Relaxed structures from a DFT study of Mg on Si's site next to O on N's site in Si3N4 (P63/m); on the N site with 3 Si at a mean 1.74 Å

They can include metastable forms, forms that only their symmetry keeps from distorting, and reference structures, such as a clean host or a free molecule. Many lattices were held, and may come from another functional. Learned potentials proposed many of the starting structures, and made any amorphous part.

A supercell with the defect (1 Mg, 95 N, 1 O and 71 Si atoms, charge +1, net moment 2 μB), relaxed in HSE06:
168
Lattice="0 -13.173 0 11.4082 -6.5865 0 -3.8027 6.5865 11.6245" pbc="T T T"
N 8.646 -15.374 0.723
Si 5.508 -14.678 0.727
Si 10.04 -14.345 0.722
Mg 2.49 -14.211 0.712
N 5.168 -12.978 0.717
N 1.385 -11.235 0.707
N 8.987 -11.204 0.72
Si -0.202 -10.514 0.724
Si 7.397 -10.505 0.727
N 0.012 -8.796 0.727
N 7.611 -8.795 0.726
N 4.826 -8.741 0.729
Si 1.596 -8.115 0.732
Si 9.193 -8.114 0.729
Si 6.241 -7.745 0.733
N 1.41 -6.386 0.726
N 9.037 -6.39 0.728
N 5.204 -4.738 0.732
Si 3.646 -4.039 0.735
N 0.888 -2.253 0.719
N 3.974 -2.331 0.716
N 10.406 -17.588 2.185
Si 7.851 -15.869 2.182
N 6.285 -15.122 2.188
N 9.992 -13.389 2.166
Si 5.156 -12.008 2.182
Si 9.806 -11.672 2.174
Si 2.214 -11.615 2.229
N 6.585 -11.012 2.17
N 3.809 -10.938 2.169
Si 4.023 -9.236 2.185
N 10.025 -8.556 2.191
N 2.432 -8.546 2.183
N 6.234 -6.816 2.196
Si 1.38 -5.45 2.186
Si 9.009 -5.442 2.186
Si 6.045 -5.102 2.195
N -0.004 -4.419 2.197
N 2.783 -4.418 2.174
N 7.623 -4.405 2.182
Si 0.171 -2.71 2.238
N 2.387 -13.26 2.357
N 3.804 -2.184 3.548
N 8.639 -15.361 3.634
Si 5.405 -14.676 3.622
Si 10.025 -14.322 3.624
N 5.222 -12.959 3.631
N 8.978 -11.209 3.621
Si -0.215 -10.474 3.648
Si 7.391 -10.508 3.626
N -0.006 -8.761 3.638
N 4.824 -8.751 3.642
N 7.613 -8.794 3.642
Si 1.593 -8.111 3.641
Si 6.236 -7.752 3.648
N 1.418 -6.383 3.638
N 9.026 -6.38 3.644
N 5.183 -4.62 3.624
Si 3.6 -3.908 3.625
N 1.381 -11.107 3.671
Si 9.195 -8.102 3.653
N 1.024 -2.196 3.651
Si 2.401 -1.113 3.654
Si 5.18 -12.013 5.084
Si 2.204 -11.645 5.097
N 3.801 -10.976 5.09
N 6.582 -10.993 5.08
Si 4.013 -9.26 5.089
N 2.43 -8.548 5.095
N -1.414 -6.784 5.068
N 6.204 -6.79 5.09
Si 1.385 -5.428 5.084
Si 8.991 -5.426 5.094
Si -1.592 -5.06 5.073
Si 6.014 -5.068 5.086
N 0 -4.392 5.09
N 2.789 -4.402 5.077
N 7.604 -4.391 5.086
Si 0.216 -2.676 5.105
Si 7.814 -2.679 5.077
N -1.37 -1.97 5.098
N 6.227 -1.971 5.074
N 2.377 -0.202 5.133
N -1.024 2.192 5.1
N 8.622 -15.342 6.526
N 5.214 -12.966 6.535
N 8.975 -11.192 6.52
Si 7.388 -10.488 6.528
N 4.819 -8.757 6.542
N 7.606 -8.774 6.543
Si 1.595 -8.099 6.542
Si 9.199 -8.102 6.547
Si -1.384 -7.737 6.505
Si 6.223 -7.737 6.541
N 1.412 -6.375 6.538
N 9.028 -6.372 6.549
N 5.179 -4.612 6.537
Si 3.594 -3.908 6.534
N 3.801 -2.192 6.52
Si 5.392 -1.515 6.526
N 1.37 -11.196 6.558
Si -0.209 -10.49 6.55
N -0.001 -8.771 6.567
N 1.023 -2.184 6.557
Si 2.416 -1.152 6.56
N -1.417 -6.78 7.947
Si 5.181 -12.015 7.984
N 3.797 -10.978 7.996
N 6.579 -10.99 7.981
Si 4.014 -9.265 7.989
N 2.421 -8.556 8.001
N 6.199 -6.785 7.991
Si 1.38 -5.424 7.985
Si 6.017 -5.062 7.987
Si -1.597 -5.045 7.963
N -0.003 -4.39 7.996
N 2.785 -4.411 7.987
N 7.611 -4.382 7.996
Si 0.211 -2.674 8.001
Si 7.813 -2.666 7.971
N -1.372 -1.97 7.997
N 6.228 -1.969 7.98
N 2.393 -0.205 8.011
Si -2.414 1.163 7.998
Si 2.207 1.52 8.001
N -1.019 2.206 8.015
Si 7.375 -10.478 9.429
N 4.838 -8.775 9.434
N 7.605 -8.77 9.445
Si -1.398 -7.723 9.37
Si 6.226 -7.737 9.436
N 1.402 -6.372 9.443
N -2.437 -4.571 9.408
N 5.178 -4.624 9.441
Si 3.595 -3.92 9.438
N 3.806 -2.207 9.43
Si -2.208 -1.524 9.445
Si 5.384 -1.513 9.424
Si 2.429 -1.166 9.447
N -2.378 0.203 9.445
N 5.218 0.206 9.437
N -2.793 4.436 9.442
Si 1.614 -8.086 9.453
N 1.023 -2.177 9.452
N 1.378 1.979 9.465
Si -0.205 2.679 9.468
N -0.009 -8.748 9.561
O -1.422 -6.654 10.663
Si -1.596 -4.962 10.849
Si 7.756 -2.716 10.848
Si 5.198 -12.03 10.896
N 3.817 -10.99 10.897
N 6.594 -11.002 10.891
Si 4.051 -9.282 10.888
N 2.483 -8.533 10.885
N 6.192 -6.806 10.898
Si 1.389 -5.423 10.893
Si 5.999 -5.09 10.891
N 0.011 -4.381 10.895
N 2.792 -4.419 10.896
N 7.599 -4.421 10.867
Si 0.223 -2.659 10.906
N -1.374 -1.981 10.901
N 6.213 -1.968 10.884
N 2.43 -0.227 10.894
Si -2.423 1.137 10.896
Si 2.239 1.488 10.894
N -1.023 2.174 10.914
